Relaxed structures from a DFT study of these cases:
- an O vacancy near the interface of amorphous HfO2 on amorphous InGaZn4O7
- an O vacancy with added H and F near the interface of amorphous HfO2 on amorphous InGaZn4O7

They can include metastable forms and reference structures, such as a clean host or a free molecule. Learned potentials proposed many of the starting structures, and made any amorphous part.

A periodic cell (FGa11HHf40In11O156Zn44, charge +2), relaxed in r2SCAN:
264
Lattice="11 0 0 0 11 0 0 0 26.5684" pbc="T T T"
O 4.417 8.627 0.101
O 2.974 6.472 0.637
O 10.964 7.127 0.564
In 1.474 2.542 0.849
O 6.793 8.977 0.898
O 9.717 9.5 0.896
Zn 0.132 10.811 1.033
Zn 7.334 7.112 1.104
O 6.173 5.551 1.315
O 1.883 9.995 1.316
Zn 2.861 8.378 1.375
Zn 5.896 1.811 1.451
O 1.31 4.499 1.48
O 5.189 10.987 1.523
In 7.987 10.524 1.59
Zn 4.405 5.973 1.944
O 10.846 1.581 2.016
Zn 3.326 0.062 2.097
Zn 10.151 7.915 2.184
O 7.775 1.446 2.322
O 2.613 1.846 2.471
Zn 5.543 9.15 2.462
O 5.379 3.25 2.619
O 8.889 4.119 2.661
Zn 6.919 4.362 2.679
Ga 9.284 2.356 2.764
O 8.405 7.241 2.787
O 4.247 7.804 2.805
Zn 1.447 5.165 3.242
O 3.428 5.428 3.617
O 7.033 9.944 3.584
Zn 0.965 1.812 3.704
In 3.697 3.202 3.744
O 0.077 6.471 3.668
O 10.245 9.139 3.921
O 3.95 10.536 3.965
In 9.027 5.684 4.115
Zn 5.742 0.197 4.37
O 1.687 3.497 4.448
Zn 8.173 8.636 4.42
O 9.921 1.842 4.504
Ga 3.663 7.097 4.488
O 2.17 8.303 4.544
O 7.076 4.844 4.621
Zn 10.09 10.907 4.695
Ga 0.384 7.912 4.778
O 4.978 2.01 5.034
O 1.235 0.264 5.067
Ga 2.698 9.998 5.127
Zn 6.309 3.324 5.402
O 8.236 7.167 5.673
O 5.01 7.349 5.7
Zn 0.975 4.616 5.935
O 9.987 4.903 5.867
Zn 9.497 3.013 6.078
Zn 6.493 6.109 6.06
O 8.869 10.376 6.113
O 2.241 5.995 6.385
O 5.952 10.805 6.394
Ga 1.136 1.295 6.621
O 0.041 7.895 6.579
O 7.709 2.363 6.735
Zn 5.307 8.948 6.742
Zn 4.631 1.272 6.773
O 3.241 9.463 6.842
Ga 7.637 0.445 6.932
O 0.374 2.911 6.934
O 5.315 4.455 6.854
In 9.434 6.515 7.311
O 2.808 1.102 7.394
Zn 3.671 5.237 7.431
Zn 10.128 9.501 7.351
Zn 1.882 7.536 7.605
O 0.139 0.174 7.715
O 7.608 5.455 7.953
In 6.592 3.575 8.33
O 6.304 8.287 8.345
Ga 2.58 10.38 8.392
O 5.183 1.982 8.549
Zn 0.575 3.823 8.703
O 10.661 5.529 8.736
O 7.645 0.19 8.757
O 3.47 6.826 8.849
O 9.368 8.337 8.767
O 2.541 4.046 8.903
O 1.454 8.98 8.902
Zn 3.24 2.26 9.166
Ga 0.166 0.855 9.43
Zn 4.586 8.296 9.439
Zn 5.74 0.415 9.534
O 4.155 10.2 9.503
In 6.683 6.376 9.559
O 1.976 0.701 9.801
O 10.612 2.527 9.81
In 7.668 9.256 9.802
O 5.29 4.813 10.022
In 10.885 8.889 10.337
Zn 8.265 1.289 10.437
O 7.357 3.041 10.371
In 3.202 5.43 10.401
O 10.015 10.849 10.412
Ga 10.219 5.852 10.461
O 6.013 7.882 10.846
O 8.367 6.064 10.872
O 3.979 1.944 11.099
Zn 5.524 3.115 11.112
O 0.457 7.048 11.133
O 6.838 10.964 11.131
In 3.228 10.867 11.383
O 8.866 8.802 11.519
Zn 8.327 4.22 11.647
O 10.335 4.479 11.72
Zn 10.765 2.574 11.761
O 1.504 9.742 11.927
O 2.179 4.546 12.067
O 3.657 6.736 12.102
H 5.34 5.088 12.184
Zn 2.042 7.901 12.18
Zn 2.69 2.688 12.316
Zn 9.246 10.577 12.266
O 9.047 1.6 12.386
O 4.455 9.484 12.382
Ga 5.134 7.779 12.537
Zn 8.262 7.283 12.564
O 5.175 4.354 12.798
O 1.066 1.748 12.93
Zn 6.114 10.636 12.876
Zn 0.387 5.492 13.069
O 6.51 6.955 13.474
O 4.495 0.688 13.585
O 8.134 4.172 13.589
Zn 3.303 5.199 13.564
Zn 0.944 10.809 13.677
O 1.391 7.084 13.803
O 9.601 6.638 13.875
O 10.137 9.96 13.867
Ga 8.572 2.442 13.999
F 6.7 1.951 14.07
O 7.088 9.662 14.25
O 3.091 2.996 14.294
Zn 6.41 4.946 14.291
Zn 10.748 8.139 14.347
Zn 3.955 10.014 14.365
O 10.89 4.176 14.612
O 4.468 8.135 14.711
O 2.12 9.651 14.847
Hf 4.817 2.154 14.967
Hf 1.195 2.669 14.97
O 9.445 1.533 15.285
Hf 9.318 5.286 15.409
O 3.049 5.688 15.408
Hf 8.709 10.345 15.381
O 1.08 0.835 15.539
Hf 2.529 7.661 15.5
Hf 6.482 7.869 15.535
O 7.367 5.982 15.713
O 5.332 3.974 15.79
O 8.44 8.409 16.107
O 8.244 3.749 16.228
O 0.619 7.912 16.183
O 7.478 0.555 16.468
O 4.653 1.031 16.484
O 10.265 10.02 16.59
O 1.897 3.318 16.743
Hf 1.327 10.306 16.895
O 5.362 6.626 17.007
O 5.832 9.185 16.971
Hf 3.371 4.72 17.182
O 9.841 6.064 17.166
O 2.897 8.843 17.201
Hf 8.733 2.062 17.329
Hf 6.674 4.779 17.424
Hf 10.078 8.088 17.498
Hf 5.904 0.135 17.769
O 1.963 0.734 18.075
O 10.277 3.545 18.101
Hf 4.497 8.013 18.197
O 10.229 1.05 18.292
O 2.949 6.315 18.267
O 7.307 3.013 18.402
O 4.909 4.222 18.389
Hf 0.94 2.347 18.521
O 0.319 9.437 18.668
O 7.713 5.905 18.774
O 7.634 0.486 18.934
O 8.714 8.758 18.902
O 4.812 9.919 19.037
O 2.361 3.879 19.145
Hf 9.601 5.153 19.227
O 5.186 1.533 19.297
O 0.294 6.89 19.329
Hf 9.427 10.651 19.617
O 5.64 7.448 19.827
Hf 4.217 3.255 20.091
Hf 1.837 5.711 20.122
Hf 7.68 7.72 20.297
Hf 7.255 2.073 20.409
Hf 1.104 8.813 20.397
O 0.707 2.031 20.509
O 8.7 3.713 20.453
Hf 4.403 0.015 20.623
O 2.776 7.595 20.618
O 2.439 10.349 20.599
O 0.009 4.698 20.728
O 9.055 1.192 20.863
O 9.026 6.459 20.945
O 5.91 3.514 21.1
O 10.93 10.391 21.079
O 3.378 1.725 21.205
O 3.559 4.987 21.19
O 8.401 9.563 21.286
O 6.242 0.53 21.436
Hf 10.114 2.794 21.573
Hf 4.715 7.429 21.686
Hf 1.624 0.753 21.89
O 4.746 9.486 21.934
O 6.748 8.015 22.148
O 10.995 8.023 22.067
O 1.42 5.961 22.319
Hf 10.213 5.951 22.521
O 5.747 5.931 22.64
O 7.791 2.546 22.657
Hf 6.66 10.054 22.73
O 1.71 3.226 22.921
Hf 9.945 9.9 22.885
O 10.863 1.185 22.951
Hf 6.541 4.117 23.001
Hf 2.931 4.657 23.139
O 1.631 9.756 23.054
O 10.307 3.99 23.211
O 8.28 5.515 23.442
O 3.591 7.345 23.371
Hf 1.566 7.733 23.481
O 4.625 3.506 23.635
O 8.329 10.915 23.573
O 2.394 1 23.823
O 8.877 8.281 23.777
Hf 7.133 7.108 24.108
O 5.747 0.615 24.235
Hf 0.543 2.481 24.513
O 10.968 6.742 24.482
O 6.107 8.917 24.501
Hf 7.759 1.531 24.658
O 2.46 5.699 24.832
O 10.788 9.715 24.79
Hf 4.082 1.907 24.872
Zn 9.151 4.163 24.921
O 7.203 3.605 24.981
O 9.553 2.122 25.099
Hf 1.869 10.442 25.077
O 5.627 6.122 25.246
O 2.145 8.408 25.313
Hf 3.934 7.159 25.46
O 2.412 2.955 25.579
Hf 9.865 8.122 25.666
O 3.697 0.061 25.795
O 10.994 4.126 25.75
O 8.204 7.019 25.915
O 0.821 0.927 26.057
Hf 5.589 10.204 26.054
O 7.311 0.402 26.314
Zn 5.928 4.414 26.27
O 5.13 2.623 26.398
Hf 1.109 5.662 26.405

A periodic cell (FGa11HHf40In11O156Zn44, charge +2), relaxed in r2SCAN:
264
Lattice="11 0 0 0 11 0 0 0 26.5684" pbc="T T T"
O 4.386 8.605 0.128
O 10.923 7.131 0.575
O 2.936 6.481 0.654
In 1.527 2.52 0.837
O 6.76 8.977 0.931
O 9.708 9.517 0.884
Zn 7.322 7.118 1.13
Zn 0.164 10.796 1.053
O 6.163 5.554 1.323
Zn 2.852 8.372 1.449
Zn 5.896 1.796 1.452
O 1.324 4.473 1.479
O 1.848 9.963 1.522
O 5.17 10.978 1.548
In 7.977 10.52 1.6
O 10.882 1.587 2.004
Zn 4.407 6.007 1.963
Zn 3.325 0.045 2.169
Zn 10.152 7.945 2.198
O 7.803 1.448 2.315
O 2.646 1.854 2.471
Zn 5.535 9.145 2.535
O 5.419 3.235 2.621
O 8.912 4.128 2.652
Zn 6.939 4.367 2.687
Ga 9.314 2.363 2.751
O 8.412 7.252 2.793
O 4.237 7.796 2.861
Zn 1.464 5.153 3.239
O 3.446 5.408 3.609
O 7.049 9.953 3.602
Zn 0.99 1.817 3.705
In 3.736 3.208 3.748
O 0.107 6.483 3.654
O 10.254 9.151 3.922
O 3.997 10.549 4.02
In 9.056 5.691 4.114
Zn 5.786 0.237 4.389
O 1.719 3.496 4.448
Zn 8.198 8.655 4.447
O 9.954 1.859 4.497
O 7.111 4.854 4.624
Ga 3.633 7.041 4.572
O 2.191 8.321 4.567
Zn 10.124 10.925 4.699
Ga 0.405 7.928 4.765
O 5.017 2.038 5.048
O 1.264 0.271 5.084
Ga 2.729 10.003 5.161
Zn 6.367 3.335 5.442
O 8.283 7.173 5.68
O 5.054 7.346 5.697
Zn 1.035 4.64 5.925
O 10.046 4.922 5.861
Zn 9.548 3.033 6.088
Zn 6.54 6.115 6.078
O 8.905 10.384 6.115
O 2.354 6.04 6.275
O 5.998 10.834 6.404
Ga 1.174 1.31 6.639
O 0.097 7.904 6.575
O 7.756 2.386 6.745
Zn 5.377 8.965 6.687
Zn 4.655 1.295 6.781
Ga 7.688 0.473 6.94
O 0.434 2.942 6.935
O 5.369 4.462 6.875
O 3.287 9.442 6.873
In 9.489 6.523 7.314
Zn 10.199 9.525 7.342
O 2.841 1.082 7.404
Zn 3.71 5.235 7.415
Zn 1.976 7.607 7.54
O 0.143 0.225 7.733
O 7.664 5.453 7.96
O 6.375 8.299 8.288
In 6.603 3.582 8.392
Ga 2.649 10.407 8.434
O 5.192 1.991 8.552
Zn 0.631 3.83 8.72
O 10.733 5.548 8.731
O 7.696 0.233 8.764
O 3.509 6.83 8.793
O 9.426 8.36 8.751
O 2.608 4.051 8.871
O 1.49 9.02 8.876
Zn 3.306 2.277 9.261
Zn 4.639 8.303 9.33
Ga 0.239 0.89 9.452
Zn 5.759 0.461 9.551
In 6.756 6.388 9.56
O 4.203 10.192 9.561
In 7.723 9.291 9.736
O 2.048 0.726 9.844
O 10.649 2.55 9.826
O 5.357 4.826 10.041
In 10.939 8.916 10.308
O 7.361 3.043 10.398
In 3.288 5.444 10.367
Zn 8.277 1.305 10.503
Ga 10.301 5.874 10.462
O 10.114 10.874 10.451
O 6.048 7.933 10.767
O 8.443 6.088 10.857
O 0.49 7.106 11.125
O 6.858 10.978 11.095
O 4.054 1.939 11.207
Zn 5.564 3.284 11.342
O 8.869 8.882 11.495
In 3.328 10.873 11.473
Zn 8.419 4.208 11.582
O 10.423 4.493 11.7
Zn 10.713 2.551 11.791
O 2.275 4.53 11.992
O 1.63 9.721 11.961
O 3.703 6.772 12.06
Zn 2.034 7.856 12.258
Zn 9.399 10.612 12.301
Zn 2.631 2.66 12.352
Ga 5.192 7.776 12.421
O 9.029 1.57 12.475
Zn 8.376 7.336 12.52
O 4.69 9.563 12.547
Zn 6.495 10.38 12.808
O 1.001 1.717 12.946
Zn 0.535 5.361 13.079
O 5.142 3.953 13.161
O 6.574 7.025 13.384
O 8.172 4.124 13.481
Zn 3.458 5.157 13.46
Zn 1.02 10.642 13.708
O 3.771 0.596 13.809
O 1.438 6.927 13.812
Zn 6.49 5.079 13.906
O 9.55 6.658 13.902
O 10.201 9.848 13.877
F 6.652 1.731 13.991
Ga 8.551 2.432 14.163
H 2.975 0.804 14.342
O 7.232 9.579 14.3
O 2.903 2.948 14.37
Zn 10.874 8.019 14.392
Zn 3.938 9.747 14.468
O 10.85 4.183 14.576
Hf 4.804 2.43 14.794
O 4.497 7.956 14.871
O 2.038 9.338 14.889
Hf 0.966 2.533 14.996
O 9.791 1.566 15.278
Hf 9.258 5.242 15.324
O 3.06 5.504 15.278
Hf 8.864 10.209 15.438
O 1.385 0.667 15.463
Hf 6.547 7.826 15.507
O 7.249 5.818 15.564
Hf 2.514 7.423 15.697
O 8.232 3.516 15.961
O 5.091 3.943 16.051
O 0.568 7.467 16.229
O 8.485 8.322 16.171
O 4.864 1.141 16.271
O 7.671 0.535 16.394
O 10.444 9.804 16.582
O 1.691 3.266 16.76
O 5.867 9.297 16.855
Hf 1.421 10.297 16.977
Hf 3.287 4.607 17.068
O 5.693 6.772 17.117
O 9.554 5.911 17.183
O 2.944 8.982 17.214
Hf 8.768 2.067 17.348
Hf 6.577 4.864 17.425
Hf 5.947 0.222 17.619
O 3.053 6.511 17.633
Hf 10.149 7.904 17.565
O 1.993 0.78 18.141
Hf 4.59 8.138 18.083
O 10.278 0.941 18.246
O 10.177 3.475 18.187
O 7.343 3.134 18.35
O 4.826 4.46 18.477
Hf 0.897 2.353 18.558
O 0.427 9.259 18.727
O 7.651 0.595 18.849
O 7.604 5.938 18.906
O 8.736 8.74 18.919
O 4.857 10.046 18.946
O 2.268 4.004 19.134
O 5.205 1.651 19.25
O 0.138 6.602 19.182
Hf 9.47 5.125 19.259
Hf 9.377 10.642 19.623
O 5.54 7.545 19.819
Hf 4.192 3.365 20.083
Hf 1.612 5.628 20.303
Hf 7.619 7.707 20.269
Hf 7.198 2.117 20.36
Hf 4.405 0.106 20.545
O 0.603 2.09 20.547
O 8.588 3.719 20.535
Hf 1.17 8.926 20.517
O 2.651 7.489 20.611
O 2.444 10.438 20.622
O 8.98 1.201 20.847
O 10.854 4.684 20.864
O 8.954 6.479 21
O 3.33 1.803 21.116
O 5.868 3.537 21.127
O 10.873 10.439 21.078
O 3.43 4.931 21.282
O 8.335 9.589 21.282
O 6.206 0.578 21.414
Hf 9.986 2.789 21.659
Hf 4.656 7.441 21.679
Hf 1.597 0.869 21.89
O 4.711 9.521 21.853
O 10.973 7.975 22.047
O 6.688 8.025 22.148
O 1.33 5.879 22.414
O 5.697 5.935 22.619
Hf 10.078 5.971 22.609
O 7.771 2.549 22.708
Hf 6.598 10.066 22.694
O 1.603 3.111 22.901
Hf 9.901 9.883 22.875
O 10.82 1.156 23.011
Hf 6.492 4.122 23.024
O 1.561 9.701 22.98
Hf 2.831 4.544 23.215
O 10.218 3.979 23.31
O 3.543 7.389 23.375
O 8.19 5.497 23.487
Hf 1.511 7.687 23.505
O 8.281 10.881 23.592
O 2.508 0.919 23.741
O 4.577 3.489 23.651
O 8.873 8.211 23.739
Hf 7.063 7.128 24.104
O 5.705 0.628 24.239
O 10.92 6.73 24.53
O 6.067 8.939 24.497
Hf 0.426 2.49 24.568
Hf 7.71 1.506 24.672
O 2.405 5.711 24.846
O 10.757 9.696 24.766
Hf 4.078 1.863 24.88
O 7.142 3.583 25.022
Zn 9.067 4.15 25.015
Hf 1.844 10.438 24.98
O 9.489 2.092 25.19
O 5.573 6.113 25.237
O 2.114 8.433 25.31
O 2.349 2.963 25.494
Hf 3.885 7.161 25.471
Hf 9.823 8.127 25.682
O 3.642 0.035 25.825
O 10.924 4.13 25.809
O 8.146 7.055 25.914
O 0.834 0.901 26.034
Hf 5.542 10.181 26.097
O 7.251 0.397 26.334
Zn 5.872 4.408 26.302
O 5.051 2.623 26.431
Hf 1.067 5.662 26.44

A periodic cell (FGa11HHf40In11O156Zn44), relaxed in r2SCAN:
264
Lattice="11 0 0 0 11 0 0 0 26.5684" pbc="T T T"
O 4.395 8.604 0.088
O 10.941 7.112 0.547
O 2.96 6.445 0.632
In 1.473 2.53 0.855
O 6.755 8.965 0.92
O 9.704 9.49 0.875
Zn 7.33 7.11 1.123
Zn 0.114 10.806 1.06
O 1.893 9.987 1.209
O 6.168 5.552 1.301
Zn 2.876 8.364 1.426
Zn 5.886 1.796 1.458
O 1.276 4.487 1.466
O 5.177 10.976 1.509
In 7.974 10.499 1.608
O 10.841 1.575 2.009
Zn 4.414 5.982 1.973
Zn 3.315 0.05 2.093
Zn 10.146 7.905 2.187
O 7.777 1.443 2.294
O 2.613 1.834 2.463
Zn 5.523 9.127 2.534
O 5.354 3.267 2.553
O 8.88 4.124 2.649
Zn 6.903 4.36 2.693
Ga 9.277 2.361 2.769
O 8.399 7.251 2.78
O 4.208 7.786 2.836
Zn 1.44 5.165 3.226
O 3.426 5.401 3.59
O 0.082 6.499 3.626
O 7.029 9.949 3.582
Zn 0.962 1.824 3.712
In 3.712 3.202 3.748
O 10.256 9.163 3.883
O 3.966 10.544 3.947
In 9.022 5.697 4.115
Zn 5.756 0.232 4.37
O 1.687 3.511 4.419
O 9.934 1.86 4.497
O 2.17 8.334 4.513
Zn 8.194 8.69 4.48
O 7.071 4.865 4.61
Ga 3.59 7.014 4.597
Zn 10.128 10.925 4.699
Ga 0.388 7.937 4.751
O 5.011 2.041 5.014
O 1.254 0.274 5.062
Ga 2.724 10.005 5.131
Zn 6.358 3.342 5.468
O 8.266 7.178 5.668
O 5.051 7.367 5.657
O 10.043 4.937 5.848
Zn 1.036 4.662 5.911
Zn 9.548 3.045 6.094
Zn 6.513 6.122 6.091
O 8.875 10.337 6.069
O 2.385 6.067 6.228
O 5.979 10.827 6.371
Ga 1.171 1.319 6.621
O 0.095 7.906 6.561
O 7.756 2.383 6.711
Zn 5.353 8.958 6.703
Zn 4.66 1.309 6.764
O 3.27 9.444 6.844
Ga 7.677 0.468 6.89
O 0.443 2.962 6.917
O 5.349 4.476 6.88
In 9.466 6.53 7.313
Zn 10.189 9.527 7.328
O 2.838 1.087 7.384
Zn 3.688 5.242 7.459
Zn 1.98 7.626 7.524
O 0.097 0.251 7.691
O 7.645 5.482 7.966
O 6.341 8.297 8.312
In 6.617 3.593 8.388
Ga 2.658 10.419 8.421
O 5.195 2 8.527
O 7.701 0.233 8.715
Zn 0.619 3.838 8.705
O 10.713 5.553 8.734
O 9.425 8.364 8.745
O 3.465 6.848 8.819
O 2.584 4.086 8.897
O 1.481 9.043 8.855
Zn 3.308 2.307 9.225
Ga 0.231 0.886 9.42
Zn 4.619 8.306 9.374
Zn 5.766 0.466 9.524
In 6.709 6.398 9.587
O 4.198 10.208 9.557
In 7.714 9.292 9.72
O 2.035 0.739 9.825
O 10.619 2.546 9.803
O 5.316 4.851 10.095
In 10.939 8.905 10.284
Zn 8.307 1.33 10.386
O 7.352 3.058 10.425
In 3.261 5.474 10.424
O 10.102 10.862 10.413
Ga 10.27 5.87 10.458
O 5.999 7.954 10.831
O 8.417 6.09 10.881
O 4.023 2.016 11.146
O 0.473 7.088 11.147
O 6.902 10.996 11.06
Zn 5.54 3.296 11.338
O 8.854 8.869 11.509
In 3.327 10.893 11.463
Zn 8.389 4.223 11.606
Zn 10.748 2.572 11.748
O 10.385 4.498 11.723
O 1.587 9.748 11.95
O 2.225 4.602 12.106
O 3.682 6.79 12.18
Zn 2.032 7.887 12.197
Zn 2.616 2.712 12.291
Zn 9.396 10.594 12.251
O 9.059 1.559 12.385
Zn 8.321 7.326 12.513
Ga 5.146 7.851 12.514
O 4.7 9.661 12.612
Zn 6.538 10.358 12.75
O 1.004 1.774 12.971
Zn 0.503 5.432 13.066
O 5.152 3.922 13.239
O 6.552 7.028 13.426
O 3.701 0.789 13.582
O 8.165 4.101 13.564
Zn 3.448 5.132 13.595
Zn 0.995 10.701 13.671
O 1.375 7.073 13.829
Zn 6.486 5.105 13.928
O 9.525 6.636 13.9
O 10.166 9.912 13.905
F 6.635 1.706 13.97
Ga 8.508 2.351 13.975
H 2.865 0.89 14.062
O 7.133 9.606 14.349
O 2.907 3.07 14.385
Zn 10.731 8.063 14.382
O 10.863 4.23 14.621
Zn 4.221 10.109 14.692
Hf 4.774 2.391 14.776
O 4.536 8.128 14.807
O 2.246 9.637 14.869
Hf 1.029 2.631 15.001
O 9.522 1.593 15.284
Hf 9.248 5.242 15.364
Hf 8.775 10.284 15.433
O 1.12 0.752 15.504
O 3.097 5.681 15.454
Hf 2.575 7.651 15.463
O 7.235 5.864 15.62
Hf 6.51 7.818 15.56
O 4.809 0.734 16.006
O 5.052 3.774 16.125
O 8.489 8.338 16.131
O 8.16 3.712 16.233
O 0.659 7.917 16.204
O 7.556 0.534 16.47
O 10.292 9.983 16.662
O 1.778 3.283 16.781
Hf 1.359 10.239 16.875
O 5.902 9.151 17.009
O 9.79 6.008 17.122
O 5.421 6.615 17.059
Hf 3.321 4.634 17.203
O 2.924 8.795 17.207
Hf 8.719 2.069 17.339
Hf 6.611 4.765 17.442
Hf 10.139 7.996 17.537
Hf 5.875 0.125 17.661
O 1.962 0.696 18.059
O 10.238 3.507 18.112
Hf 4.5 7.976 18.206
O 10.212 1.019 18.302
O 2.947 6.276 18.304
O 7.267 2.98 18.417
Hf 0.914 2.292 18.528
O 4.881 4.336 18.533
O 0.384 9.356 18.689
O 7.698 5.872 18.768
O 7.584 0.443 18.926
O 8.749 8.712 18.914
O 4.767 9.931 18.967
O 5.098 1.529 19.191
O 2.33 3.837 19.16
Hf 9.588 5.134 19.213
O 0.208 6.77 19.241
Hf 9.388 10.625 19.606
O 5.636 7.458 19.844
Hf 4.202 3.257 20.109
Hf 1.815 5.689 20.102
Hf 7.674 7.714 20.308
Hf 7.243 2.058 20.39
Hf 1.122 8.85 20.444
O 0.686 2.009 20.524
O 8.675 3.694 20.459
Hf 4.387 0.015 20.567
O 2.746 7.576 20.631
O 2.425 10.366 20.607
O 10.984 4.672 20.737
O 9.026 1.174 20.85
O 8.996 6.437 20.956
O 5.895 3.467 21.121
O 10.899 10.392 21.081
O 3.377 1.702 21.225
O 3.521 4.966 21.204
O 8.369 9.554 21.275
O 6.206 0.53 21.398
Hf 10.085 2.778 21.579
Hf 4.701 7.415 21.692
Hf 1.616 0.762 21.918
O 4.727 9.481 21.893
O 10.979 8.003 22.054
O 6.727 8.016 22.161
O 1.397 5.936 22.321
Hf 10.194 5.931 22.522
O 5.748 5.912 22.609
O 7.79 2.535 22.666
Hf 6.617 10.064 22.724
O 1.681 3.172 22.91
Hf 9.923 9.89 22.887
O 10.835 1.166 22.96
Hf 6.529 4.1 23.009
O 1.623 9.73 23.044
Hf 2.889 4.617 23.141
O 10.286 3.972 23.214
O 3.583 7.339 23.375
O 8.264 5.502 23.456
Hf 1.551 7.71 23.478
O 4.603 3.497 23.631
O 8.305 10.907 23.557
O 8.866 8.271 23.77
O 2.361 0.972 23.851
Hf 7.116 7.105 24.106
O 5.738 0.605 24.205
Hf 0.519 2.449 24.529
O 10.944 6.729 24.47
O 6.097 8.916 24.495
Hf 7.739 1.512 24.666
O 2.433 5.68 24.818
O 10.774 9.706 24.781
Hf 4.072 1.887 24.865
Zn 9.136 4.148 24.924
O 7.19 3.589 24.987
O 9.533 2.102 25.111
Hf 1.859 10.411 25.118
O 5.609 6.098 25.221
O 2.116 8.371 25.31
Hf 3.913 7.129 25.469
O 2.402 2.943 25.572
O 10.981 4.113 25.736
Hf 9.848 8.117 25.667
O 3.699 0.041 25.78
O 8.178 7.033 25.913
O 0.804 0.915 26.059
Hf 5.579 10.177 26.075
O 7.311 0.362 26.301
Zn 5.919 4.397 26.289
O 5.135 2.59 26.371
Hf 1.093 5.652 26.405
